Relaxed structures from a DFT study of an O vacancy in a stack of monoclinic ZrO2(010) between TiN(001) electrodes

They can include metastable forms and reference structures, such as a clean host or a free molecule. Learned potentials proposed many of the starting structures, and made any amorphous part.

A periodic cell (N60O111Ti60Zr56, net moment 0.6 μB), relaxed in r2SCAN:
287
Lattice="10.6607 0 0 3.6445 10.1684 0 0.1102 0.0105 29.9772" pbc="T T T"
Ti 9.615 1.477 0.029
Ti 5.573 2.38 0.041
Ti 1.382 3.214 0.005
Ti 10.269 5.713 0.038
N 8.222 6.101 0.013
Ti 3.164 0.602 0.089
N 7.595 1.896 0.08
Ti 7.903 3.999 0.111
N 5.867 4.416 0.058
Ti 3.791 4.846 0.06
N 12.351 5.245 0.056
Ti 6.181 6.503 0.063
Ti 12.646 7.268 0.092
N 10.615 7.784 0.075
Ti 8.546 8.148 0.091
N 6.475 8.645 0.075
Ti 4.473 8.97 0.053
Ti 10.88 9.953 0.111
Ti 5.219 0.179 2.123
N 3.142 0.607 2.116
Ti 1.07 1.014 2.071
N 9.669 1.444 2.11
N 5.527 2.302 2.125
Ti 3.447 2.739 2.119
N 1.393 3.132 2.096
Ti 9.999 3.546 2.076
N 7.926 3.99 2.122
N 3.772 4.837 2.125
Ti 12.358 5.249 2.143
N 10.295 5.675 2.128
N 6.162 6.528 2.129
Ti 4.094 6.944 2.147
N 12.684 7.369 2.139
N 8.547 8.226 2.145
Ti 6.47 8.651 2.148
N 4.405 9.067 2.113
Ti 12.991 9.504 2.074
Ti 7.607 1.873 2.166
Ti 5.842 4.409 2.161
Ti 8.23 6.116 2.166
Ti 10.623 7.785 2.155
N 10.93 9.917 2.16
N 5.215 0.181 4.232
Ti 3.134 0.611 4.213
N 1.077 1.028 4.22
Ti 9.68 1.441 4.24
Ti 5.528 2.298 4.239
N 3.46 2.721 4.22
Ti 1.381 3.139 4.243
N 9.987 3.562 4.231
Ti 7.929 3.983 4.247
N 5.849 4.412 4.248
Ti 3.775 4.831 4.229
N 8.233 6.106 4.246
Ti 6.166 6.53 4.243
N 4.095 6.957 4.23
Ti 12.68 7.391 4.242
Ti 8.554 8.23 4.246
N 6.478 8.656 4.243
Ti 4.394 9.096 4.236
N 13.002 9.5 4.246
N 7.603 1.87 4.253
N 12.368 5.26 4.254
Ti 10.303 5.675 4.256
N 10.616 7.801 4.265
Ti 10.95 9.913 4.257
Ti 5.207 0.195 6.326
Ti 7.601 1.848 6.345
Ti 3.461 2.704 6.318
N 1.393 3.152 6.345
N 7.917 3.978 6.341
N 3.782 4.843 6.319
Ti 8.238 6.101 6.327
N 6.167 6.541 6.329
Ti 4.094 6.98 6.309
N 8.545 8.23 6.348
Ti 6.483 8.659 6.347
N 4.415 9.095 6.344
N 3.144 0.608 6.352
Ti 1.083 1.051 6.359
N 9.675 1.451 6.372
N 5.532 2.293 6.364
Ti 9.979 3.563 6.385
Ti 5.844 4.417 6.361
Ti 12.385 5.269 6.39
N 10.302 5.682 6.357
N 12.69 7.39 6.353
Ti 10.614 7.808 6.393
Ti 13.015 9.506 6.413
N 10.933 9.921 6.354
N 5.213 0.178 8.427
Ti 9.674 1.502 8.44
Ti 5.492 2.239 8.443
N 3.463 2.729 8.409
Ti 1.419 3.148 8.399
Ti 7.913 3.94 8.389
Ti 3.809 4.844 8.365
Ti 10.235 5.644 8.395
N 8.244 6.086 8.397
Ti 6.172 6.568 8.387
N 4.11 6.985 8.398
Ti 12.781 7.397 8.409
Ti 8.481 8.26 8.397
Ti 4.483 9.079 8.393
Ti 10.871 9.97 8.394
Ti 3.18 0.642 8.47
N 1.084 1.087 8.52
N 7.585 1.832 8.511
N 5.86 4.41 8.469
N 12.389 5.291 8.519
N 10.601 7.792 8.53
N 6.484 8.663 8.544
N 9.961 3.579 8.583
N 13.04 9.512 8.594
O 3.859 4.831 10.436
O 6.251 6.534 10.427
O 3.073 0.526 10.493
O 11.883 3.329 10.544
O 7.806 3.688 10.539
O 4.527 9.27 10.495
O 11.057 9.792 10.486
O 5.574 2.393 10.631
O 8.451 8.225 10.562
O 9.643 1.5 10.698
Zr 5.839 4.561 10.651
Zr 1.99 5.33 10.72
O 10.444 5.639 10.688
O 12.619 7.459 10.656
Zr 10.358 7.785 10.677
Zr 13.223 9.471 10.835
Zr 6.458 8.491 11.001
Zr 1.506 1.404 11.232
Zr 9.702 3.743 11.158
Zr 7.2 1.521 11.278
O 0.599 0.294 12.742
O 5.62 4.742 12.716
O 5.252 7.546 12.696
O 12.346 9.947 12.744
O 6.042 0.527 12.773
O 10.724 2.987 12.805
O 8.643 5.023 12.782
O 2.473 5.253 12.79
O 10.613 7.64 12.774
O 6.96 9.527 12.792
O 2.661 2.233 12.899
O 8.07 2.451 12.948
Zr 4.284 1.172 13.617
Zr 4.2 6.055 13.695
Zr 9.85 1.307 13.782
Zr 7.06 4.056 13.998
Zr 9.594 6.31 13.966
Zr 1.629 3.707 14.133
Zr 5.496 9.02 14.14
Zr 10.832 9.322 14.075
O 5.035 2.826 14.608
O 3.842 7.794 14.802
O 9.131 8.084 14.787
O 10.874 5.239 15.105
O 3.303 0.308 15.208
O 5.535 5.319 15.201
O 0.635 0.14 15.282
O 8.659 0.317 15.257
O 10.729 2.649 15.335
O 2.878 5.078 15.253
O 8.178 5.365 15.298
O 6.005 0.292 15.4
O 11.827 7.947 15.528
O 7.643 2.876 15.595
O 6.532 7.969 15.604
Zr 4.16 3.781 16.193
Zr 13.566 8.998 16.248
Zr 8.231 9.112 16.331
Zr 9.353 3.831 16.382
Zr 1.928 1.24 16.669
Zr 11.964 6.238 16.745
Zr 7.341 1.154 16.802
Zr 6.616 6.248 16.757
O 3.755 2.166 17.342
O 2.957 7.308 17.415
O 8.297 7.364 17.446
O 9.058 2.235 17.588
O 5.166 4.862 17.779
O 10.496 4.888 17.753
O 4.178 9.916 17.808
O 2.473 4.861 17.924
O 7.842 4.856 17.903
O 9.53 9.943 17.884
O 12.2 9.932 17.904
O 6.84 9.976 17.866
O 1.103 2.258 18.195
O 6.36 2.298 18.157
O 5.624 7.301 18.238
O 10.971 7.316 18.222
Zr 4.668 1.171 18.928
Zr 3.893 6.198 18.891
Zr 9.235 6.253 18.908
Zr 10.045 1.104 18.965
Zr 5.632 9.049 19.327
Zr 6.51 3.99 19.352
Zr 11.862 3.969 19.365
Zr 10.948 9.062 19.396
O 4.732 2.926 20.002
O 3.884 7.956 20.04
O 10.115 2.871 20.062
O 9.228 7.969 20.094
O 2.61 5.379 20.445
O 7.943 5.375 20.422
O 10.607 5.357 20.425
O 0.796 0.258 20.459
O 3.447 0.265 20.454
O 6.101 0.291 20.503
O 8.77 0.251 20.507
O 5.279 5.364 20.481
O 2.124 2.877 20.804
O 7.39 2.881 20.831
O 6.579 8.004 20.857
O 11.854 7.978 20.883
Zr 9.156 3.928 21.482
Zr 3.837 3.975 21.508
Zr 13.643 8.979 21.505
Zr 8.307 9.042 21.556
Zr 2.071 1.135 21.969
Zr 11.852 6.217 21.974
Zr 6.557 6.271 21.979
Zr 7.347 1.217 22.075
O 3.792 2.277 22.631
O 9.077 2.259 22.688
O 2.832 7.345 22.715
O 8.248 7.359 22.802
O 10.462 4.784 22.924
O 5.122 4.84 23.048
O 4.191 9.923 22.965
O 9.494 10.059 23.006
O 2.454 4.809 23.085
O 7.757 4.845 23.076
O 1.017 2.258 23.301
O 5.45 7.353 23.304
O 6.85 10.093 23.338
O 6.415 2.341 23.542
O 10.857 7.272 23.462
O 12.106 10.098 23.48
Zr 10.131 1.182 24.136
Zr 9.249 5.964 24.108
Zr 3.817 6.205 24.145
Zr 4.701 1.415 24.25
Zr 10.586 9.02 24.532
Zr 12.031 3.8 24.618
Zr 5.497 8.96 24.568
Zr 6.367 4.214 24.683
O 2.75 2.619 25.474
O 10.229 2.641 25.509
O 10.626 5.009 25.548
O 4.003 7.79 25.49
O 5.622 0.078 25.612
O 0.84 0.296 25.582
O 5.184 2.873 25.64
O 5.165 5.537 25.612
O 2.374 5.651 25.596
O 9.622 7.398 25.645
O 7.924 5.248 25.658
O 6.886 8.297 25.793
O 11.943 8.679 25.972
Zr 11.499 6.647 26.533
Zr 7.82 7.006 26.902
Zr 3.779 2.998 27.306
Zr 4.308 6.757 27.297
Zr 10.165 3.637 27.402
Zr 1.298 0.84 27.588
Zr 5.419 0.19 27.729
O 3.335 0.852 27.728
O 9.901 1.342 27.848
O 1.485 3.007 27.834
Zr 12.881 9.453 27.778
O 10.369 5.655 27.93
O 12.925 7.299 27.93
O 4.38 9.021 27.924
O 5.538 2.232 28.029
O 3.858 4.874 27.959
O 6.194 6.594 27.984
O 8.694 8.353 28.044
O 11.016 10.081 28.03
N 10.079 3.573 29.832
N 1.204 0.986 29.869
N 3.563 2.756 29.928
N 4.206 6.941 29.94
N 13.077 9.484 29.924
N 5.311 0.194 29.972

A periodic cell (N60O112Ti60Zr56, net moment 0.5 μB), relaxed in HSE06:
288
Lattice="10.6607 0 0 3.6445 10.1684 0 0.1102 0.0105 29.9772" pbc="T T T"
N 5.179 0.159 -0.002
Ti 5.574 2.363 0.047
Ti 1.377 3.224 0.032
N 8.216 6.064 0.025
Ti 3.169 0.589 0.125
Ti 9.597 1.446 0.06
N 7.588 1.861 0.094
Ti 7.898 3.979 0.138
N 5.862 4.388 0.061
Ti 3.798 4.815 0.076
N 12.346 5.207 0.072
Ti 10.254 5.673 0.053
Ti 6.173 6.451 0.075
Ti 12.619 7.221 0.121
N 10.601 7.751 0.086
Ti 8.552 8.089 0.105
N 6.455 8.614 0.092
Ti 4.484 8.907 0.069
Ti 10.848 9.933 0.121
Ti 9.983 3.494 2.045
Ti 5.22 0.146 2.114
N 3.137 0.57 2.113
Ti 1.058 0.968 2.097
N 9.655 1.41 2.112
N 5.517 2.271 2.116
Ti 3.439 2.703 2.129
N 1.384 3.096 2.094
N 7.918 3.956 2.128
N 3.762 4.804 2.124
N 10.285 5.637 2.127
N 6.155 6.49 2.123
N 12.673 7.34 2.138
N 8.54 8.193 2.137
N 4.392 9.03 2.1
Ti 12.968 9.492 2.052
Ti 7.596 1.841 2.179
Ti 5.838 4.37 2.163
Ti 12.345 5.218 2.154
Ti 8.219 6.086 2.183
Ti 4.09 6.914 2.16
Ti 10.61 7.748 2.161
Ti 6.472 8.613 2.153
N 10.92 9.879 2.159
N 5.203 0.147 4.215
Ti 3.119 0.578 4.172
N 1.069 0.987 4.193
Ti 9.676 1.408 4.204
N 7.592 1.837 4.235
Ti 5.515 2.276 4.231
N 3.449 2.687 4.202
Ti 1.363 3.113 4.235
N 9.978 3.525 4.231
Ti 7.934 3.939 4.231
N 5.839 4.375 4.238
Ti 3.754 4.795 4.218
N 12.359 5.22 4.244
N 8.223 6.067 4.24
Ti 6.15 6.477 4.229
N 4.085 6.915 4.219
Ti 12.663 7.35 4.209
Ti 8.551 8.189 4.223
N 6.467 8.615 4.221
Ti 4.364 9.053 4.221
N 12.99 9.461 4.228
Ti 10.303 5.618 4.253
N 10.604 7.763 4.255
Ti 10.959 9.883 4.252
Ti 5.2 0.147 6.286
N 3.133 0.562 6.311
Ti 1.064 1 6.28
N 9.659 1.408 6.329
Ti 7.58 1.805 6.297
N 5.524 2.254 6.342
Ti 3.463 2.654 6.268
N 1.386 3.105 6.32
N 7.906 3.942 6.311
Ti 5.849 4.396 6.348
N 3.777 4.801 6.297
N 10.293 5.647 6.327
Ti 8.238 6.069 6.29
N 6.157 6.505 6.307
Ti 4.079 6.939 6.262
N 12.674 7.345 6.322
N 8.534 8.192 6.325
Ti 6.483 8.607 6.307
N 4.4 9.048 6.312
N 10.914 9.879 6.328
Ti 9.966 3.544 6.423
Ti 12.372 5.24 6.369
Ti 10.588 7.763 6.372
Ti 12.982 9.444 6.409
Ti 1.478 3.013 8.345
Ti 3.826 4.811 8.326
N 4.09 6.941 8.339
N 5.192 0.141 8.379
Ti 3.159 0.585 8.424
N 1.063 1.019 8.374
Ti 9.646 1.409 8.37
N 7.573 1.801 8.45
Ti 5.473 2.207 8.402
N 3.459 2.674 8.362
Ti 7.868 3.908 8.354
Ti 10.215 5.631 8.367
N 8.237 6.053 8.365
Ti 6.155 6.53 8.352
Ti 12.784 7.38 8.373
Ti 8.446 8.233 8.363
Ti 4.475 9.046 8.351
Ti 10.851 9.948 8.352
N 5.848 4.379 8.461
N 12.389 5.242 8.487
N 10.582 7.766 8.497
N 6.465 8.622 8.499
N 13.021 9.477 8.548
N 9.972 3.518 8.552
O 2.987 0.464 10.386
O 1.379 3.21 10.441
O 3.871 4.808 10.387
O 6.196 6.535 10.391
O 11.004 9.763 10.445
O 7.838 3.717 10.529
O 8.416 8.197 10.539
O 4.458 9.071 10.454
O 9.466 1.449 10.649
O 5.613 2.389 10.588
O 10.463 5.597 10.646
O 12.58 7.431 10.605
Zr 10.327 7.743 10.649
Zr 9.843 3.581 10.705
Zr 5.867 4.558 10.66
Zr 2.011 5.321 10.657
Zr 13.2 9.463 10.75
Zr 6.409 8.496 10.977
Zr 7.217 1.508 11.268
Zr 1.829 1.505 11.579
O 10.837 3.081 12.621
O 5.499 4.739 12.723
O 6.812 9.822 12.742
O 12.308 9.968 12.684
O 0.58 0.421 12.768
O 6.048 0.536 12.792
O 2.448 5.296 12.764
O 5.373 7.599 12.765
O 10.546 7.66 12.757
O 8.288 5.249 12.903
O 2.872 2.396 13
O 7.987 2.481 12.982
Zr 9.714 1.467 13.656
Zr 4.189 6.121 13.704
Zr 4.435 1.203 13.78
Zr 9.461 6.366 13.951
Zr 1.502 3.87 14.092
Zr 6.971 4.147 14.054
Zr 10.878 9.324 14.063
Zr 5.525 9.11 14.185
O 4.998 2.885 14.745
O 3.843 7.92 14.761
O 9.133 8.143 14.796
O 10.872 5.362 15.033
O 10.342 2.833 15.068
O 8.7 0.375 15.217
O 2.872 5.259 15.247
O 5.499 5.386 15.218
O 3.389 0.295 15.283
O 0.743 0.213 15.408
O 6.039 0.326 15.389
O 8.153 5.412 15.404
O 11.859 8.03 15.539
O 2.276 2.847 15.613
O 6.548 8.008 15.643
O 7.54 2.951 15.675
Zr 4.048 3.878 16.271
Zr 13.603 9.081 16.25
Zr 9.28 3.883 16.408
Zr 8.288 9.117 16.376
Zr 11.987 6.306 16.711
Zr 2.03 1.161 16.814
Zr 7.37 1.209 16.802
Zr 6.627 6.289 16.785
O 2.977 7.362 17.411
O 3.833 2.222 17.482
O 8.309 7.385 17.481
O 9.093 2.25 17.578
O 10.522 4.936 17.724
O 5.176 4.888 17.785
O 2.505 4.902 17.899
O 4.245 9.944 17.879
O 6.912 9.979 17.942
O 9.583 9.978 17.888
O 12.25 9.974 17.905
O 7.845 4.904 17.967
O 1.106 2.277 18.213
O 10.989 7.355 18.216
O 6.448 2.289 18.256
O 5.636 7.329 18.271
Zr 3.912 6.247 18.893
Zr 9.275 6.275 18.923
Zr 10.079 1.147 18.98
Zr 4.753 1.201 18.992
Zr 6.541 4.011 19.396
Zr 11.887 3.997 19.357
Zr 5.669 9.059 19.386
Zr 10.997 9.086 19.389
O 4.804 2.937 20.081
O 10.15 2.908 20.07
O 3.933 7.973 20.077
O 9.282 7.988 20.109
O 2.635 5.4 20.431
O 10.645 5.377 20.417
O 0.842 0.274 20.493
O 3.501 0.279 20.511
O 6.164 0.288 20.527
O 8.823 0.268 20.522
O 5.301 5.388 20.493
O 7.979 5.394 20.458
O 2.161 2.906 20.795
O 7.443 2.905 20.857
O 6.632 8.014 20.874
O 11.91 8.002 20.867
Zr 3.846 4.007 21.517
Zr 9.185 3.951 21.495
Zr 13.682 9.005 21.513
Zr 8.355 9.041 21.562
Zr 2.106 1.18 21.998
Zr 6.577 6.29 21.998
Zr 11.867 6.265 21.979
Zr 7.394 1.245 22.095
O 3.786 2.332 22.677
O 9.108 2.285 22.701
O 2.828 7.39 22.735
O 8.245 7.38 22.819
O 10.465 4.841 22.919
O 4.205 9.959 22.986
O 9.52 10.079 23.018
O 2.459 4.864 23.078
O 5.127 4.875 23.059
O 7.762 4.871 23.089
O 1.033 2.294 23.318
O 5.451 7.377 23.309
O 10.843 7.318 23.447
O 6.861 10.145 23.377
O 6.43 2.364 23.528
O 12.113 10.16 23.543
Zr 9.249 5.995 24.115
Zr 10.161 1.221 24.161
Zr 4.755 1.401 24.226
Zr 3.824 6.24 24.153
Zr 12.027 3.858 24.616
Zr 5.488 8.989 24.569
Zr 10.615 9.037 24.561
Zr 6.343 4.229 24.681
O 2.697 2.743 25.539
O 10.243 2.658 25.538
O 10.611 5.032 25.547
O 4.042 7.79 25.513
O 5.651 0.087 25.624
O 0.852 0.309 25.6
O 5.17 2.859 25.62
O 7.882 5.307 25.634
O 5.128 5.519 25.619
O 2.35 5.711 25.578
O 9.625 7.408 25.657
O 6.886 8.354 25.79
O 11.943 8.661 26.001
Zr 11.485 6.646 26.553
Zr 7.776 7.046 26.872
Zr 3.765 2.984 27.317
Zr 4.289 6.736 27.317
Zr 10.192 3.615 27.443
Zr 1.291 0.811 27.63
Zr 5.406 0.171 27.747
O 3.323 0.845 27.715
Zr 12.866 9.434 27.831
O 9.905 1.301 27.864
O 1.484 2.957 27.903
O 12.918 7.284 27.948
O 5.519 2.203 28.04
O 3.844 4.853 27.973
O 10.413 5.61 27.956
O 6.181 6.593 27.98
O 4.362 9.004 27.953
O 8.664 8.334 28.062
O 10.993 10.039 28.05
N 10.078 3.538 29.839
N 1.203 0.934 29.889
N 4.2 6.912 29.946
N 13.063 9.45 29.941
N 3.554 2.725 29.952

A periodic cell (N60O111Ti60Zr56, net moment 0.5 μB), relaxed in HSE06:
287
Lattice="10.6607 0 0 3.6445 10.1684 0 0.1102 0.0105 29.9772" pbc="T T T"
N 5.179 0.159 -0.002
Ti 5.574 2.365 0.049
Ti 1.377 3.223 0.032
N 8.216 6.063 0.026
Ti 3.17 0.591 0.126
Ti 9.595 1.444 0.06
N 7.588 1.861 0.094
Ti 7.899 3.98 0.139
N 5.863 4.388 0.059
Ti 3.798 4.814 0.077
N 12.347 5.207 0.073
Ti 10.256 5.674 0.054
Ti 6.174 6.447 0.075
Ti 12.617 7.222 0.121
N 10.601 7.751 0.084
Ti 8.554 8.087 0.106
N 6.455 8.614 0.093
Ti 4.486 8.906 0.069
Ti 10.847 9.932 0.12
Ti 9.985 3.493 2.047
Ti 5.222 0.144 2.113
N 3.138 0.57 2.114
Ti 1.058 0.967 2.098
N 9.657 1.409 2.113
N 5.518 2.27 2.117
Ti 3.44 2.703 2.131
N 1.385 3.095 2.095
N 7.92 3.955 2.129
N 3.763 4.803 2.124
N 10.287 5.636 2.129
N 6.156 6.489 2.124
N 12.675 7.339 2.139
N 8.541 8.192 2.138
N 4.393 9.029 2.1
Ti 12.968 9.492 2.051
Ti 7.599 1.839 2.18
Ti 5.84 4.37 2.163
Ti 12.346 5.217 2.155
Ti 8.22 6.085 2.184
Ti 4.092 6.914 2.161
Ti 10.611 7.747 2.162
Ti 6.474 8.61 2.155
N 10.921 9.878 2.161
N 5.205 0.145 4.216
Ti 3.122 0.578 4.174
N 1.07 0.985 4.195
Ti 9.678 1.407 4.205
N 7.594 1.835 4.237
Ti 5.518 2.275 4.231
N 3.451 2.685 4.204
Ti 1.366 3.112 4.238
N 9.981 3.523 4.232
Ti 7.936 3.937 4.233
N 5.841 4.373 4.239
Ti 3.756 4.792 4.219
N 12.361 5.219 4.245
N 8.225 6.065 4.243
Ti 6.152 6.475 4.23
N 4.087 6.913 4.219
Ti 12.664 7.349 4.212
Ti 8.555 8.188 4.225
N 6.47 8.614 4.222
Ti 4.365 9.052 4.221
N 12.992 9.459 4.227
Ti 10.305 5.617 4.255
N 10.607 7.762 4.257
Ti 10.961 9.881 4.255
Ti 5.202 0.146 6.29
N 3.135 0.56 6.314
Ti 1.066 0.997 6.282
N 9.661 1.407 6.331
Ti 7.582 1.804 6.299
N 5.527 2.252 6.344
Ti 3.466 2.65 6.271
N 1.389 3.104 6.324
N 7.91 3.94 6.313
Ti 5.854 4.393 6.349
N 3.78 4.799 6.298
N 10.297 5.645 6.33
Ti 8.242 6.067 6.294
N 6.161 6.503 6.307
Ti 4.084 6.938 6.262
N 12.677 7.343 6.323
N 8.537 8.19 6.327
Ti 6.487 8.606 6.31
N 4.403 9.047 6.312
N 10.917 9.877 6.33
Ti 9.968 3.54 6.426
Ti 12.376 5.238 6.369
Ti 10.589 7.76 6.376
Ti 12.986 9.444 6.408
Ti 3.823 4.811 8.327
N 4.095 6.936 8.338
N 5.194 0.139 8.384
Ti 3.16 0.586 8.427
N 1.064 1.018 8.372
Ti 9.649 1.408 8.376
N 7.577 1.8 8.449
Ti 5.478 2.2 8.404
N 3.462 2.672 8.363
Ti 1.477 3.019 8.35
Ti 7.88 3.903 8.356
Ti 10.226 5.625 8.37
N 8.243 6.049 8.367
Ti 6.157 6.529 8.353
Ti 12.787 7.373 8.373
Ti 8.454 8.23 8.365
Ti 4.475 9.039 8.351
Ti 10.857 9.945 8.355
N 5.853 4.375 8.456
N 12.393 5.24 8.494
N 10.586 7.763 8.5
N 6.469 8.621 8.505
N 9.977 3.515 8.567
N 13.025 9.473 8.552
O 2.97 0.479 10.391
O 3.877 4.8 10.385
O 6.204 6.532 10.39
O 4.46 9.044 10.439
O 1.386 3.213 10.46
O 7.847 3.713 10.535
O 8.424 8.198 10.543
O 11.013 9.759 10.454
O 9.466 1.44 10.63
O 5.623 2.382 10.593
Zr 5.874 4.549 10.644
O 12.585 7.43 10.606
Zr 10.336 7.738 10.649
Zr 9.848 3.574 10.736
Zr 2.021 5.32 10.683
O 10.476 5.589 10.659
Zr 13.214 9.462 10.759
Zr 6.416 8.496 10.963
Zr 7.23 1.503 11.278
Zr 1.817 1.508 11.601
O 10.828 2.995 12.628
O 0.565 0.362 12.728
O 5.541 4.73 12.717
O 6.812 9.829 12.742
O 12.316 9.981 12.694
O 6.052 0.538 12.803
O 2.493 5.316 12.759
O 5.383 7.587 12.755
O 10.565 7.666 12.764
O 8.366 5.23 12.908
O 8.025 2.473 12.985
O 2.833 2.389 13.076
Zr 9.757 1.441 13.673
Zr 4.211 6.1 13.684
Zr 4.432 1.202 13.802
Zr 7.02 4.15 14.037
Zr 9.516 6.362 13.972
Zr 10.873 9.336 14.06
Zr 1.55 3.826 14.167
Zr 5.528 9.089 14.172
O 5.042 2.879 14.738
O 3.849 7.889 14.765
O 9.142 8.14 14.803
O 10.526 2.793 15.146
O 10.877 5.343 15.105
O 8.695 0.37 15.228
O 2.882 5.14 15.223
O 5.527 5.388 15.209
O 3.367 0.301 15.284
O 0.726 0.207 15.355
O 6.025 0.333 15.391
O 8.181 5.411 15.408
O 11.857 8.023 15.538
O 7.62 2.941 15.635
O 6.556 8.008 15.634
Zr 13.6 9.068 16.233
Zr 4.104 3.857 16.251
Zr 9.326 3.885 16.402
Zr 8.276 9.118 16.375
Zr 2.001 1.192 16.775
Zr 7.372 1.215 16.798
Zr 6.627 6.288 16.782
Zr 11.963 6.32 16.755
O 3.775 2.214 17.405
O 2.969 7.368 17.412
O 8.298 7.396 17.491
O 9.076 2.269 17.59
O 5.169 4.907 17.798
O 10.501 4.946 17.761
O 2.481 4.926 17.913
O 4.222 9.96 17.851
O 6.89 10.002 17.929
O 9.565 9.989 17.888
O 12.23 9.989 17.909
O 7.837 4.907 17.961
O 1.089 2.311 18.174
O 6.396 2.319 18.199
O 10.971 7.37 18.221
O 5.625 7.343 18.257
Zr 3.905 6.251 18.894
Zr 9.253 6.282 18.936
Zr 4.721 1.209 18.965
Zr 10.069 1.152 18.974
Zr 6.525 4.018 19.385
Zr 11.874 4.009 19.363
Zr 5.657 9.07 19.372
Zr 10.978 9.105 19.398
O 4.774 2.947 20.048
O 10.147 2.909 20.074
O 3.923 7.982 20.07
O 9.27 8.001 20.116
O 2.626 5.406 20.438
O 10.632 5.386 20.425
O 0.828 0.285 20.478
O 3.484 0.288 20.495
O 6.141 0.311 20.515
O 8.808 0.276 20.52
O 5.292 5.39 20.494
O 7.966 5.4 20.456
O 2.151 2.908 20.79
O 7.429 2.907 20.841
O 6.617 8.024 20.866
O 11.898 8.01 20.865
Zr 3.837 4.01 21.515
Zr 9.173 3.955 21.494
Zr 13.671 9.009 21.508
Zr 8.335 9.056 21.563
Zr 2.093 1.185 21.992
Zr 6.566 6.299 21.997
Zr 11.857 6.271 21.982
Zr 7.381 1.253 22.093
O 3.779 2.333 22.667
O 9.093 2.293 22.699
O 2.819 7.397 22.734
O 8.231 7.388 22.815
O 10.454 4.844 22.919
O 4.195 9.966 22.977
O 9.512 10.086 23.013
O 2.451 4.867 23.076
O 5.117 4.881 23.057
O 7.752 4.877 23.084
O 1.023 2.299 23.314
O 5.439 7.383 23.306
O 10.832 7.324 23.445
O 6.852 10.146 23.363
O 6.417 2.372 23.522
O 12.102 10.168 23.542
Zr 9.24 6.001 24.113
Zr 10.153 1.227 24.16
Zr 4.745 1.409 24.226
Zr 3.815 6.244 24.152
Zr 12.02 3.86 24.617
Zr 5.478 8.995 24.567
Zr 10.608 9.044 24.562
Zr 6.336 4.236 24.679
O 2.699 2.743 25.529
O 10.239 2.664 25.536
O 10.602 5.037 25.544
O 4.036 7.794 25.512
O 5.642 0.093 25.62
O 0.843 0.313 25.596
O 5.17 2.863 25.619
O 7.873 5.316 25.629
O 5.12 5.523 25.616
O 2.341 5.711 25.575
O 9.617 7.413 25.656
O 6.878 8.366 25.787
O 11.937 8.663 25.997
Zr 11.478 6.649 26.552
Zr 7.768 7.055 26.867
Zr 3.762 2.984 27.316
Zr 4.285 6.738 27.319
Zr 10.192 3.616 27.446
Zr 1.29 0.809 27.635
O 3.321 0.846 27.712
Zr 5.404 0.173 27.751
Zr 12.864 9.435 27.832
O 9.904 1.302 27.864
O 1.485 2.957 27.9
O 12.915 7.285 27.946
O 5.516 2.205 28.039
O 3.843 4.854 27.972
O 10.414 5.61 27.957
O 6.179 6.595 27.979
O 4.361 9.003 27.951
O 10.991 10.039 28.047
O 8.661 8.335 28.061
N 10.078 3.537 29.84
N 1.204 0.933 29.887
N 4.2 6.912 29.945
N 13.064 9.45 29.941
N 3.553 2.724 29.952
